Relaxed surfaces of KAs2GaGe (R3m)

Miller indices refer to the conventional cell with roughly a = 3.9 Å, c = 28.1 Å. A slab's termination, or an adsorbate's site, needn't be the most stable one. Unless it was free, the lattice is the bulk crystal's, which may come from another functional.

A (10-14) slab (10 As, 5 Ga, 5 Ge and 5 K atoms), relaxed in r2SCAN+rVV10 with the first 5 atoms held:
25
Lattice="3.9324 0 0 0 10.3813 0 0 0 28.8895" pbc="T T F"
Ge 0 6.118 13.905
As 1.966 2.617 14.345
As 1.966 7.615 14.439
K 0 10.367 14.363
Ga 0 3.898 14.984
As 1.966 9.37 7.489
Ga 0 0.277 7.741
K 0 6.741 7.712
As 1.966 4.054 8.534
Ge 0 2.502 8.787
K 1.966 9.086 10.84
Ge 1.966 4.78 10.921
As 0 1.455 11.036
As 0 6.276 11.368
Ga 1.966 2.59 11.965
Ge 1.966 7.646 16.938
As 0 4.114 17.439
As 0 9.13 17.405
K 1.966 1.482 17.487
Ga 1.966 5.424 18.007
Ge 0 9.484 19.938
Ga 0 7.126 20.443
As 1.966 5.744 20.516
As 1.966 0.383 20.606
K 0 3.051 20.786

A (11-20) slab (12 As, 6 Ga, 6 Ge and 6 K atoms), relaxed in r2SCAN+rVV10:
30
Lattice="6.8112 0 0 2.2704 9.3355 0 0 0 25.3911" pbc="T T F"
K 2.449 8.957 7.098
As 2.08 2.511 7.519
Ge 4.618 5.976 7.679
As 6.95 6.462 7.684
Ga 4.087 3.479 8.151
K 5.714 9.263 9.414
As 5.687 2.458 9.645
Ga 1.184 3.28 9.654
Ge 7.942 5.781 9.775
As 3.461 6.709 9.798
K 2.268 9.317 11.621
As 2.287 2.33 11.663
Ga 4.568 3.207 11.727
Ge 4.582 5.699 11.75
As 6.831 6.812 11.745
Ge 7.988 5.699 13.641
As 3.425 6.812 13.646
As 5.693 2.33 13.728
Ga 1.163 3.207 13.664
K 5.673 9.317 13.77
Ge 4.536 5.781 15.616
As 6.867 6.709 15.593
As 2.282 2.458 15.746
Ga 4.589 3.28 15.737
K 2.308 9.263 15.977
Ga 7.493 3.479 17.24
Ge 8.023 5.976 17.712
As 3.545 6.462 17.707
As 5.485 2.511 17.872
K 5.855 8.957 18.293

A (01-12) slab (20 As, 10 Ga, 10 Ge and 10 K atoms), relaxed in r2SCAN+rVV10 with the first 24 atoms held:
50
Lattice="7.8649 0 0 0 9.6076 0 0 0 32.1056" pbc="T T F"
As 1.966 5.814 12.703
As 5.899 5.814 12.703
As 0 1.218 12.753
As 3.932 1.218 12.753
Ga 1.966 1.798 14.063
Ga 5.899 1.798 14.063
K 0 7.982 14.398
K 3.932 7.982 14.398
Ge 1.966 4.196 14.646
Ge 5.899 4.196 14.646
As 0 5.009 16.012
As 3.932 5.009 16.012
As 1.966 0.414 16.062
As 5.899 0.414 16.062
Ga 0 0.993 17.372
Ga 3.932 0.993 17.372
K 1.966 7.177 17.707
K 5.899 7.177 17.707
Ge 0 3.391 17.955
Ge 3.932 3.391 17.955
As 1.966 4.204 19.321
As 5.899 4.204 19.321
As 0 9.216 19.372
As 3.932 9.216 19.372
K 0 2.862 6.804
Ge 1.986 5.006 8.321
Ge 5.878 5.005 8.32
As 1.974 2.593 9.343
As 5.891 2.593 9.343
As -0.001 6.262 9.378
As 3.933 6.254 9.37
K 1.968 8.926 10.501
K 5.897 8.926 10.501
Ga 0 2.672 10.788
Ga 3.932 2.665 10.786
Ge 0 4.998 11.433
Ge 3.932 4.991 11.436
Ga 5.899 0.235 20.616
Ga 1.966 0.257 20.623
Ge 1.966 2.637 21.195
Ge 5.899 2.612 21.179
K 0.066 6.416 21.182
K 3.867 6.416 21.182
As 3.944 3.071 22.692
As 7.853 3.071 22.692
As 1.966 8.847 22.999
As 5.899 8.816 23.01
Ga 3.935 0.635 23.108
Ga 7.863 0.635 23.11
K 5.898 5.148 24.434

A (0001) slab (8 As, 4 Ga, 4 Ge and 4 K atoms), relaxed in r2SCAN+rVV10 with the first 10 atoms held:
20
Lattice="3.9324 0 0 0 6.8112 0 0 0 34.231" pbc="T T F"
Ge 1.966 1.135 13.495
Ge 0 4.541 13.495
As 0 0 14.608
As 1.966 3.406 14.608
K 0 2.27 17.116
K 1.966 5.676 17.116
As 1.966 1.135 19.49
As 0 4.541 19.49
Ga 0 0 20.363
Ga 1.966 3.406 20.363
K 0 6.74 8.047
As 0 2.286 10.109
As 1.966 5.664 10.212
Ga 1.966 1.168 11.018
Ga 0 4.51 11.021
Ge 1.966 3.431 22.834
Ge 0 6.784 22.836
As 0 2.283 23.906
As 1.966 5.66 23.978
K 1.966 1.189 26.141
